Relaxed crystal structures

PrSb3S6 (P21/m), relaxed in r2SCAN+rVV10:
{"group": "P2_1/m", "cell": {"a": 11.393, "b": 3.882, "c": 11.606, "beta": 99.69}, "sites": [["Pr", "2e", 0.1861, 0.25, 0.0253], ["Sb", "2e", 0.3358, 0.25, 0.4151], ["Sb", "2e", 0.582, 0.25, 0.1646], ["Sb", "2e", 0.9743, 0.25, 0.6998], ["S", "2e", 0.1209, 0.25, 0.4462], ["S", "2e", 0.2725, 0.25, 0.79], ["S", "2e", 0.6216, 0.25, 0.4433], ["S", "2e", 0.6184, 0.25, 0.9615], ["S", "2e", 0.7887, 0.25, 0.7806], ["S", "2e", 0.96, 0.25, 0.119]]}

NaPrSnS3 (P3m1), relaxed in r2SCAN+rVV10:
{"group": "P3m1", "cell": {"a": 4.104, "c": 10.259}, "sites": [["Pr", "1a", 0, 0, 0], ["S", "1b", "1/3", "2/3", 0.156], ["Sn", "1c", "2/3", "1/3", 0.368], ["S", "1a", 0, 0, 0.508], ["Na", "1b", "1/3", "2/3", 0.6769], ["S", "1c", "2/3", "1/3", 0.8449]]}

NaPrGeTeS2 (P3m1), relaxed in r2SCAN+rVV10:
{"group": "P3m1", "cell": {"a": 4.157, "c": 10.488}, "sites": [["Pr", "1a", 0, 0, 0], ["S", "1b", "1/3", "2/3", 0.1449], ["Ge", "1c", "2/3", "1/3", 0.336], ["Te", "1a", 0, 0, 0.4805], ["Na", "1b", "1/3", "2/3", 0.6925], ["S", "1c", "2/3", "1/3", 0.8458]]}

NaPrSnSeS2 (P3m1), relaxed in r2SCAN+rVV10:
{"group": "P3m1", "cell": {"a": 4.149, "c": 10.441}, "sites": [["Pr", "1a", 0, 0, 0], ["S", "1b", "1/3", "2/3", 0.1499], ["Sn", "1c", "2/3", "1/3", 0.3597], ["Se", "1a", 0, 0, 0.5084], ["Na", "1b", "1/3", "2/3", 0.6867], ["S", "1c", "2/3", "1/3", 0.8481]]}

NaPrSnSe3 (P3m1), relaxed in r2SCAN+rVV10:
{"group": "P3m1", "cell": {"a": 4.243, "c": 10.667}, "sites": [["Pr", "1a", 0, 0, 0], ["Se", "1b", "1/3", "2/3", 0.1591], ["Sn", "1c", "2/3", "1/3", 0.3649], ["Se", "1a", 0, 0, 0.5067], ["Na", "1b", "1/3", "2/3", 0.6756], ["Se", "1c", "2/3", "1/3", 0.8427]]}

KPrSnSe3 (P3m1), relaxed in r2SCAN+rVV10:
{"group": "P3m1", "cell": {"a": 4.292, "c": 11.323}, "sites": [["Pr", "1a", 0, 0, 0], ["Se", "1b", "1/3", "2/3", 0.1476], ["Sn", "1c", "2/3", "1/3", 0.3406], ["Se", "1a", 0, 0, 0.4714], ["K", "1b", "1/3", "2/3", 0.662], ["Se", "1c", "2/3", "1/3", 0.854]]}

KPrSnTe3 (P3m1), relaxed in r2SCAN+rVV10:
{"group": "P3m1", "cell": {"a": 4.544, "c": 12.075}, "sites": [["Pr", "1a", 0, 0, 0], ["Te", "1b", "1/3", "2/3", 0.1531], ["Sn", "1c", "2/3", "1/3", 0.336], ["Te", "1a", 0, 0, 0.4678], ["K", "1b", "1/3", "2/3", 0.6593], ["Te", "1c", "2/3", "1/3", 0.8503]]}

KPrSnTeSe2 (P3m1), relaxed in r2SCAN+rVV10:
{"group": "P3m1", "cell": {"a": 4.37, "c": 11.644}, "sites": [["Pr", "1a", 0, 0, 0], ["Se", "1b", "1/3", "2/3", 0.1385], ["Sn", "1c", "2/3", "1/3", 0.3263], ["Te", "1a", 0, 0, 0.4698], ["K", "1b", "1/3", "2/3", 0.6776], ["Se", "1c", "2/3", "1/3", 0.8593]]}

K2PrSbS4 (Cm), relaxed in r2SCAN+rVV10:
{"group": "Cm", "cell": {"a": 7.234, "b": 4.12, "c": 14.752, "beta": 99.78}, "sites": [["Pr", "2a", 0, 0, 0], ["S", "2a", 0.3697, 0, 0.1085], ["K", "2a", 0.7522, 0, 0.2534], ["S", "2a", 0.1333, 0, 0.3968], ["Sb", "2a", 0.5498, 0, 0.5001], ["S", "2a", 0.8693, 0, 0.6036], ["K", "2a", 0.2484, 0, 0.7465], ["S", "2a", 0.6304, 0, 0.8916]]}

K2PrSbS4 (P21), relaxed in r2SCAN+rVV10:
{"group": "P2_1", "cell": {"a": 7.272, "b": 4.161, "c": 14.699, "beta": 98.91}, "sites": [["Pr", "2a", 0.7502, 0, -0.0001], ["S", "2a", 0.1149, -0.0001, 0.1084], ["S", "2a", 0.3824, 0.0001, 0.8932], ["K", "2a", 0.4911, 0.0014, 0.2482], ["K", "2a", 1.0014, -0.0002, 0.7433], ["Sb", "2a", 0.2716, 0.0775, 0.5132], ["S", "2a", 0.5958, 1.0037, 0.6023], ["S", "2a", 0.1519, 0.5008, 0.6093]]}

Rb2PrSbSe4 (P21/m), relaxed in r2SCAN+rVV10:
{"group": "P2_1/m", "cell": {"a": 7.517, "b": 4.29, "c": 16.011, "beta": 99.03}, "sites": [["Rb", "2e", 0.0015, 0.25, 0.2556], ["Rb", "2e", 0.5034, 0.25, 0.75], ["Pr", "2e", 0.25, 0.25, 0.0004], ["Sb", "2e", 0.7346, 0.25, 0.4901], ["Se", "2e", 0.136, 0.25, 0.6006], ["Se", "2e", 0.3973, 0.25, 0.4013], ["Se", "2e", 0.6187, 0.25, 0.1038], ["Se", "2e", 0.8844, 0.25, 0.8952]]}

Na2PrAsSe2S2 (P21), relaxed in r2SCAN+rVV10:
{"group": "P2_1", "cell": {"a": 7.062, "b": 4.118, "c": 13.545, "beta": 99.13}, "sites": [["Pr", "2a", 0.75, 0, -0.0006], ["S", "2a", 0.1204, 0.0003, 0.1213], ["S", "2a", 0.3791, -0.0002, 0.8819], ["Na", "2a", 0.4956, 0.0031, 0.2465], ["Na", "2a", 0.0076, 0.0003, 0.7496], ["As", "2a", 0.2734, 0.0881, 0.5144], ["Se", "2a", 0.6069, -0.0148, 0.6098], ["Se", "2a", 0.1428, 0.4758, 0.618]]}

Na2PrAsSeS3 (P21), relaxed in r2SCAN+rVV10:
{"group": "P2_1", "cell": {"a": 7.062, "b": 4.151, "c": 13.323, "beta": 98.43}, "sites": [["Pr", "2a", 0.7509, 0, 0.9982], ["S", "2a", 0.1173, 0.0001, 0.1236], ["S", "2a", 0.3802, -0.0001, 0.8819], ["Na", "2a", 0.4955, 0.0083, 0.2467], ["Na", "2a", 0.0177, -0.0069, 0.7432], ["As", "2a", 0.2772, 0.1268, 0.5199], ["Se", "2a", 0.606, 0.9962, 0.6103], ["S", "2a", 0.1593, 0.4597, 0.6229]]}

K2PrSbS4 (P-1), relaxed in r2SCAN+rVV10:
{"group": "P-1", "cell": {"a": 8.372, "b": 8.378, "c": 15.247, "alpha": 74.09, "beta": 74.17, "gamma": 60.3}, "sites": [["K", "2i", 0.0024, 0.2449, 0.2594], ["K", "2i", 0.0081, 0.2348, 0.7465], ["K", "2i", 0.4863, 0.2639, 0.7503], ["K", "2i", 0.4914, 0.2509, 0.2494], ["Pr", "2i", 0.2493, 0.0005, 0.9994], ["Pr", "2i", 0.2504, 0.4988, 0], ["Sb", "2i", 0.2373, 0.5018, 0.4881], ["Sb", "2i", 0.2938, 0.9466, 0.4932], ["S", "2i", 0.1155, 0.3713, 0.8916], ["S", "2i", 0.1191, 0.8663, 0.892], ["S", "2i", 0.1195, 0.3986, 0.3926], ["S", "2i", 0.1596, 0.8377, 0.3952], ["S", "2i", 0.3795, 0.6328, 0.1065], ["S", "2i", 0.3804, 0.1286, 0.1074], ["S", "2i", 0.4011, 0.1217, 0.6057], ["S", "2i", 0.402, 0.6427, 0.6038]]}

K2PrSbS4 (P2/c), relaxed in r2SCAN+rVV10:
{"group": "P2/c", "cell": {"a": 14.668, "b": 4.239, "c": 7.158, "beta": 99.29}, "sites": [["Pr", "2e", 0, 0.7519, 0.25], ["Sb", "2f", 0.5, 0.3207, 0.25], ["K", "4g", 0.2532, 0.2227, 0.5042], ["S", "4g", 0.1078, 0.2549, 0.1213], ["S", "4g", 0.6049, 0.3022, 0.6151]]}

K2PrSbS4 (C2), relaxed in r2SCAN:
{"group": "C2", "cell": {"a": 14.799, "b": 4.224, "c": 7.192, "beta": 99.17}, "sites": [["K", "4c", 0.2489, 0, 0.7482], ["Pr", "2a", 0, 0.9922, 0], ["Sb", "2b", 0, 0.4199, 0.5], ["S", "4c", 0.1048, 0.0254, 0.373], ["S", "4c", 0.1047, 0.4838, 0.8622]]}

K2PrSbS4 (C2), relaxed in r2SCAN+rVV10:
{"group": "C2", "cell": {"a": 14.696, "b": 4.186, "c": 7.158, "beta": 99.21}, "sites": [["K", "4c", 0.2496, 0, 0.7482], ["Pr", "2a", 0, 0.9919, 0], ["Sb", "2b", 0, 0.426, 0.5], ["S", "4c", 0.1053, 0.0194, 0.3737], ["S", "4c", 0.1057, 0.4851, 0.8618]]}

NaPrSnSe3 (C2), relaxed in r2SCAN+rVV10:
{"group": "C2", "cell": {"a": 7.419, "b": 12.799, "c": 7.33, "beta": 109.34}, "sites": [["Sn", "2a", 0, 0.012, 0], ["Pr", "2a", 0, 0.3417, 0], ["Pr", "2a", 0, 0.6737, 0], ["Sn", "2b", 0, 0.1782, 0.5], ["Na", "2b", 0, 0.5074, 0.5], ["Na", "2b", 0, 0.8469, 0.5], ["Se", "4c", 0.7432, 0.0084, 0.2416], ["Se", "4c", 0.2446, 0.1743, 0.2418], ["Se", "4c", 0.2545, 0.8356, 0.2504]]}

NaPrSnSe3 (Imm2), relaxed in r2SCAN+rVV10:
{"group": "Imm2", "cell": {"a": 4.248, "b": 5.983, "c": 12.909}, "sites": [["Pr", "2a", 0, 0, 0], ["Sn", "2a", 0, 0, 0.3331], ["Na", "2a", 0, 0, 0.6689], ["Se", "2b", 0, 0.5, 0.9929], ["Se", "2b", 0, 0.5, 0.3376], ["Se", "2b", 0, 0.5, 0.6597]]}
